Relaxed structures from a DFT study of these cases:
- bis(ethylcyclopentadienyl)ruthenium adsorbed on a full inhibitor layer of trimethoxy(propyl)silane (bound by Si(nPr)(OMe)3 → SiC6H15O3* + ½ H2; 1.9 per nm²) on bare Ru(0001)
- the reaction Ru(EtCp)2 → C14H17Ru* + H* (by C-H scission; Ru(EtCp)2 = bis(ethylcyclopentadienyl)ruthenium) at a full inhibitor layer of trimethoxy(propyl)silane (bound by Si(nPr)(OMe)3 → SiC6H15O3* + ½ H2; 1.9 per nm²) on bare Ru(0001)
- the reaction [C6H15O3Si]* + Ru(EtCp)2 → EtCp* + [C6H15O3Si]Ru(EtCp)* (Ru(EtCp)2 = bis(ethylcyclopentadienyl)ruthenium) at a full inhibitor layer of trimethoxy(propyl)silane (bound by Si(nPr)(OMe)3 → SiC6H15O3* + ½ H2; 1.9 per nm²) on bare Ru(0001)
- bis(ethylcyclopentadienyl)ruthenium adsorbed on a full inhibitor layer of trimethoxy(propyl)silane (bound by Si(nPr)(OMe)3 → SiC6H15O3* + ½ H2; 1.9 per nm²), less one molecule per cell, on bare Ru(0001)
- the reaction Ru(EtCp)2 → C14H17Ru* + H* (by C-H scission; Ru(EtCp)2 = bis(ethylcyclopentadienyl)ruthenium) at a full inhibitor layer of trimethoxy(propyl)silane (bound by Si(nPr)(OMe)3 → SiC6H15O3* + ½ H2; 1.9 per nm²), less one molecule per cell, on bare Ru(0001)

They can include metastable forms and reference structures, such as a clean host or a free molecule. Learned potentials proposed many of the starting structures, and made any amorphous part.

A slab (C12H30O6Ru100Si2), relaxed in r2SCAN+rVV10 with the first 50 atoms held:
150
Lattice="13.485 0 0 -6.7425 11.6784 0 0 0 27.5" pbc="T T F"
Ru 0 1.557 6
Ru 2.697 1.557 6
Ru 5.394 1.557 6
Ru 8.091 1.557 6
Ru 10.788 1.557 6
Ru -1.349 3.893 6
Ru 1.348 3.893 6
Ru 4.045 3.893 6
Ru 6.742 3.893 6
Ru 9.439 3.893 6
Ru -2.697 6.229 6
Ru 0 6.229 6
Ru 2.697 6.229 6
Ru 5.394 6.229 6
Ru 8.091 6.229 6
Ru -4.046 8.564 6
Ru -1.349 8.564 6
Ru 1.348 8.564 6
Ru 4.045 8.564 6
Ru 6.742 8.564 6
Ru -5.394 10.9 6
Ru -2.697 10.9 6
Ru 0 10.9 6
Ru 2.697 10.9 6
Ru 5.394 10.9 6
Ru 1.348 0.779 8.126
Ru 4.045 0.779 8.126
Ru 6.742 0.779 8.126
Ru 9.439 0.779 8.126
Ru 12.136 0.779 8.126
Ru 0 3.114 8.126
Ru 2.697 3.114 8.126
Ru 5.394 3.114 8.126
Ru 8.091 3.114 8.126
Ru 10.788 3.114 8.126
Ru -1.349 5.45 8.126
Ru 1.348 5.45 8.126
Ru 4.045 5.45 8.126
Ru 6.742 5.45 8.126
Ru 9.439 5.45 8.126
Ru -2.697 7.786 8.126
Ru 0 7.786 8.126
Ru 2.697 7.786 8.126
Ru 5.394 7.786 8.126
Ru 8.091 7.786 8.126
Ru -4.046 10.121 8.126
Ru -1.349 10.121 8.126
Ru 1.348 10.121 8.126
Ru 4.045 10.121 8.126
Ru 6.742 10.121 8.126
Ru 5.398 1.554 10.245
Ru 6.744 3.897 10.245
Ru -2.694 6.225 10.244
Ru 5.394 6.227 10.248
Ru -1.35 8.569 10.245
Ru 4.043 8.566 10.249
Ru 6.746 8.564 10.246
Ru -2.697 10.899 10.243
Ru 0.002 10.903 10.249
Ru -0.003 1.554 10.258
Ru 2.694 1.56 10.252
Ru 8.087 1.555 10.251
Ru 10.788 1.557 10.257
Ru -1.346 3.893 10.252
Ru 1.347 3.894 10.267
Ru 4.042 3.896 10.259
Ru 9.44 3.895 10.251
Ru -0.002 6.226 10.256
Ru 2.7 6.231 10.262
Ru 8.087 6.232 10.257
Ru -4.052 8.565 10.264
Ru 1.349 8.563 10.262
Ru -5.393 10.898 10.253
Ru 2.693 10.902 10.269
Ru 5.391 10.902 10.25
Ru 1.355 0.749 12.299
Ru 12.144 0.749 12.287
Ru 4.007 0.78 12.291
Ru 6.704 0.797 12.339
Ru 9.459 0.802 12.349
Ru -0.004 3.088 12.34
Ru 2.718 3.09 12.285
Ru 5.374 3.131 12.311
Ru 10.766 3.122 12.278
Ru 8.113 3.157 12.282
Ru 9.409 5.45 12.294
Ru -1.38 5.469 12.344
Ru 1.383 5.462 12.346
Ru 4.074 5.468 12.298
Ru 6.748 5.461 12.307
Ru -2.72 7.808 12.305
Ru -0.002 7.803 12.278
Ru 2.73 7.789 12.286
Ru 5.395 7.788 12.305
Ru 8.076 7.786 12.305
Ru -4.044 10.13 12.307
Ru -1.382 10.116 12.279
Ru 1.343 10.1 12.341
Ru 4.085 10.104 12.292
Ru 6.736 10.121 12.307
H 5.501 2.886 14.328
H -2.438 7.625 14.395
C 6.452 0.918 14.491
C -1.51 5.659 14.503
O 9.329 0.83 14.608
O -0.095 3.152 14.604
O 1.343 5.473 14.631
H -0.674 7.665 14.591
O 1.244 10.164 14.6
H 5.559 0.322 14.731
H -2.43 5.138 14.808
H 0.251 1.159 14.932
H 7.19 2.934 14.852
C -1.582 7.122 14.92
H 1.8 8.219 14.914
C 6.265 2.353 14.969
H 3.243 6.157 14.984
Si 7.936 0.082 15.111
H 1.683 2.187 15.121
H 10.765 2.211 15.089
Si -0.071 4.747 15.118
H 3.12 9.395 15.108
H 11.282 0.511 15.197
H 3.049 4.405 15.18
C 0.609 2.117 15.317
C 2.059 9.207 15.302
C 10.462 1.207 15.4
C 2.579 5.376 15.364
H 0.413 2.2 16.387
C 5.723 2.517 16.388
H 2.382 5.514 16.428
C -1.805 7.41 16.405
H 1.855 9.259 16.372
H 10.193 1.189 16.457
H 4.786 1.965 16.507
H 5.53 3.57 16.608
H -1.924 8.484 16.571
O 8.13 0.028 16.746
O 0.126 4.656 16.752
H -2.711 6.912 16.757
H -0.959 7.058 17.001
H 6.438 2.143 17.123
H -1.506 3.391 17.1
H -0.625 11.365 17.198
C -0.899 4.156 17.597
C 0.376 11.21 17.611
H 0.514 10.14 17.794
H -1.563 4.964 17.914
H -0.435 3.712 18.479
H 7.187 0.059 18.564
